Relaxed structures: Im-3m Nb(100) on F-43m BeSe(100)

5 cells of Nb(100) on 4 of BeSe(100), with [012] along [01-1]; the film is strained by −1.0% and −1.0% in the plane and +1.4% along its normal. The learned potential PET-MAD placed the film on the substrate, for up to three pairs of terminations. DFT then relaxed up to 6 Å on each side of the interface, with the rest of the substrate held and the rest of the film rigid, and the same atoms of each slab alone.

The interface (Be28Nb35Se28), relaxed in r2SCAN+rVV10:
91
Lattice="0 7.291 0 -7.291 0 0 0 0 40.96" pbc="T T F"
Be -5.456 1.825 6.687
Be -1.81 5.47 6.687
Se -1.823 0.169 6.762
Se -1.821 3.479 6.762
Se -5.468 3.814 6.762
Se -5.467 7.125 6.762
Be -7.29 0 8.098
Be -3.644 3.646 8.098
Be 0.001 3.641 8.101
Be -3.645 7.287 8.101
Se -7.284 1.82 9.408
Se -3.651 1.821 9.404
Se -3.639 5.465 9.408
Se -0.005 5.467 9.404
Be -5.468 1.823 10.693
Be -1.823 1.823 10.683
Be -5.468 5.469 10.683
Be -1.822 5.468 10.693
Se -5.468 0 11.967
Se -1.823 0 11.967
Se -5.468 3.646 11.967
Se -1.823 3.646 11.967
Be -3.646 0 13.256
Be 0 0 13.256
Be -3.646 3.646 13.256
Be 0 3.646 13.256
Se -3.646 1.823 14.545
Se 0 1.823 14.545
Se -3.646 5.468 14.545
Se 0 5.468 14.545
Be -5.468 1.823 15.834
Be -1.823 1.823 15.834
Be -5.468 5.468 15.834
Be -1.823 5.468 15.834
Se -5.468 0 17.123
Se -1.823 0 17.123
Se -5.468 3.646 17.123
Se -1.823 3.646 17.123
Be -0.009 0.004 18.398
Be -3.63 3.641 18.424
Be -0.013 3.652 18.424
Be -3.637 7.285 18.397
Se -3.624 1.788 19.713
Se -0.03 1.802 19.711
Se -3.603 5.486 19.696
Se -0.017 5.501 19.696
Be -5.469 1.779 20.921
Be -5.448 5.516 20.906
Be -1.825 1.739 21.064
Be -1.802 5.535 21.053
Se -5.529 3.663 22.118
Se -1.899 3.637 22.241
Se -5.526 7.271 22.28
Se -1.811 0 22.572
Be -0.069 4.258 23.41
Be -4.918 5.418 23.579
Nb -3.898 0.364 24.42
Nb -7.062 6.635 24.438
Nb -1.341 2.083 24.482
Nb -2.455 5.09 24.467
Nb -5.436 3.22 24.722
Nb -0.359 4.205 26.087
Nb -4.716 5.616 26.14
Nb -6.213 1.232 26.218
Nb -3.269 2.702 26.22
Nb -1.838 7.139 26.271
Nb -4.009 0.486 27.844
Nb -1.099 2.024 27.817
Nb -5.466 3.445 27.816
Nb -2.523 4.911 27.823
Nb -6.917 6.37 27.772
Nb -6.196 1.233 29.475
Nb -3.28 2.692 29.475
Nb -0.363 4.15 29.475
Nb -4.738 5.608 29.475
Nb -1.821 7.066 29.475
Nb -4.008 0.505 31.156
Nb -1.092 1.963 31.156
Nb -5.466 3.421 31.156
Nb -2.55 4.879 31.156
Nb -6.924 6.338 31.156
Nb -6.196 1.232 32.828
Nb -3.28 2.69 32.828
Nb -0.363 4.148 32.828
Nb -4.738 5.606 32.828
Nb -1.822 7.064 32.828
Nb -4.01 0.499 34.325
Nb -1.094 1.957 34.325
Nb -5.468 3.416 34.325
Nb -2.552 4.874 34.325
Nb -6.927 6.332 34.325

The strained slab of Im-3m Nb(100) alone (Nb35), relaxed in r2SCAN+rVV10:
35
Lattice="0 7.291 0 -7.291 0 0 0 0 23.04" pbc="T T F"
Nb -3.992 0.511 6.71
Nb -1.075 1.97 6.71
Nb -5.45 3.428 6.71
Nb -2.534 4.886 6.71
Nb -6.908 6.344 6.71
Nb -6.18 1.241 8.19
Nb -3.263 2.699 8.19
Nb -0.347 4.158 8.19
Nb -4.721 5.616 8.19
Nb -1.805 7.074 8.19
Nb -3.992 0.513 9.823
Nb -1.076 1.971 9.823
Nb -5.45 3.429 9.823
Nb -2.534 4.888 9.823
Nb -6.909 6.346 9.823
Nb -6.178 1.244 11.517
Nb -3.261 2.702 11.517
Nb -0.345 4.16 11.517
Nb -4.719 5.619 11.517
Nb -1.803 7.077 11.517
Nb -3.989 0.515 13.198
Nb -1.073 1.974 13.198
Nb -5.448 3.432 13.198
Nb -2.531 4.89 13.198
Nb -6.906 6.348 13.198
Nb -6.178 1.242 14.87
Nb -3.261 2.7 14.87
Nb -0.345 4.159 14.87
Nb -4.72 5.617 14.87
Nb -1.803 7.075 14.87
Nb -3.992 0.51 16.368
Nb -1.075 1.968 16.368
Nb -5.45 3.426 16.368
Nb -2.533 4.884 16.368
Nb -6.908 6.343 16.368

The interface (Be28Nb35Se28), relaxed in r2SCAN+rVV10:
91
Lattice="0 7.291 0 -7.291 0 0 0 0 43.2" pbc="T T F"
Se -5.472 -0.001 7.109
Se -1.826 3.645 7.109
Be -3.177 3.644 8.657
Be -0.479 3.645 8.659
Be -6.823 7.29 8.657
Be -4.125 7.29 8.659
Se -3.649 1.822 9.815
Se 0 1.821 9.813
Se -3.645 5.466 9.813
Se -0.004 5.468 9.815
Be -5.47 1.847 11.115
Be -1.824 1.795 11.11
Be -5.47 5.441 11.11
Be -1.825 5.493 11.115
Se -1.822 0 12.404
Se -5.468 3.645 12.404
Se -1.822 3.642 12.382
Se -5.468 7.287 12.382
Be -3.646 0 13.672
Be 0 0 13.672
Be -3.646 3.646 13.672
Be 0 3.646 13.672
Se -3.646 1.823 14.961
Se 0 1.823 14.961
Se -3.646 5.468 14.961
Se 0 5.468 14.961
Be -5.468 1.823 16.25
Be -1.823 1.823 16.25
Be -5.468 5.468 16.25
Be -1.823 5.468 16.25
Se -5.468 0 17.539
Se -1.823 0 17.539
Se -5.468 3.646 17.539
Se -1.823 3.646 17.539
Be -3.646 0 18.828
Be 0 0 18.828
Be -3.646 3.646 18.828
Be 0 3.646 18.828
Se -7.261 1.846 20.086
Se -3.662 1.848 20.142
Se -7.276 5.439 20.145
Se -3.685 5.445 20.101
Be -1.764 1.921 21.353
Be -1.884 5.425 21.359
Be -5.517 1.835 21.458
Be -5.437 5.402 21.477
Se -1.768 0.034 22.457
Se -5.43 7.261 22.712
Se -1.89 3.673 22.762
Se -5.537 3.58 22.909
Be -3.506 0.541 23.721
Be -0.048 6.845 23.798
Be -0.192 4.396 24.029
Be -3.65 2.915 24.089
Se -3.019 6.238 25.202
Se -0.34 1.296 25.253
Nb -5.96 3.176 25.838
Nb -5.371 7.265 26.023
Nb -2.846 1.48 26.126
Nb -0.586 5.875 26.203
Nb -3.616 4.205 26.548
Nb -0.155 0.823 27.883
Nb -1.504 3.658 27.874
Nb -5.936 5.168 27.917
Nb -4.613 2.139 28.028
Nb -3.048 6.638 27.981
Nb -5.277 0.088 29.597
Nb -2.334 1.564 29.571
Nb -6.743 3.018 29.571
Nb -3.827 4.5 29.612
Nb -0.885 5.95 29.559
Nb -0.193 0.906 31.231
Nb -4.567 2.364 31.231
Nb -1.651 3.822 31.231
Nb -6.026 5.281 31.231
Nb -3.109 6.739 31.231
Nb -5.295 0.177 32.912
Nb -2.379 1.636 32.912
Nb -6.754 3.094 32.912
Nb -3.837 4.552 32.912
Nb -0.921 6.01 32.912
Nb -0.193 0.904 34.584
Nb -4.567 2.362 34.584
Nb -1.651 3.821 34.584
Nb -6.026 5.279 34.584
Nb -3.109 6.737 34.584
Nb -5.298 0.172 36.082
Nb -2.381 1.63 36.082
Nb -6.756 3.088 36.082
Nb -3.84 4.546 36.082
Nb -0.923 6.005 36.082
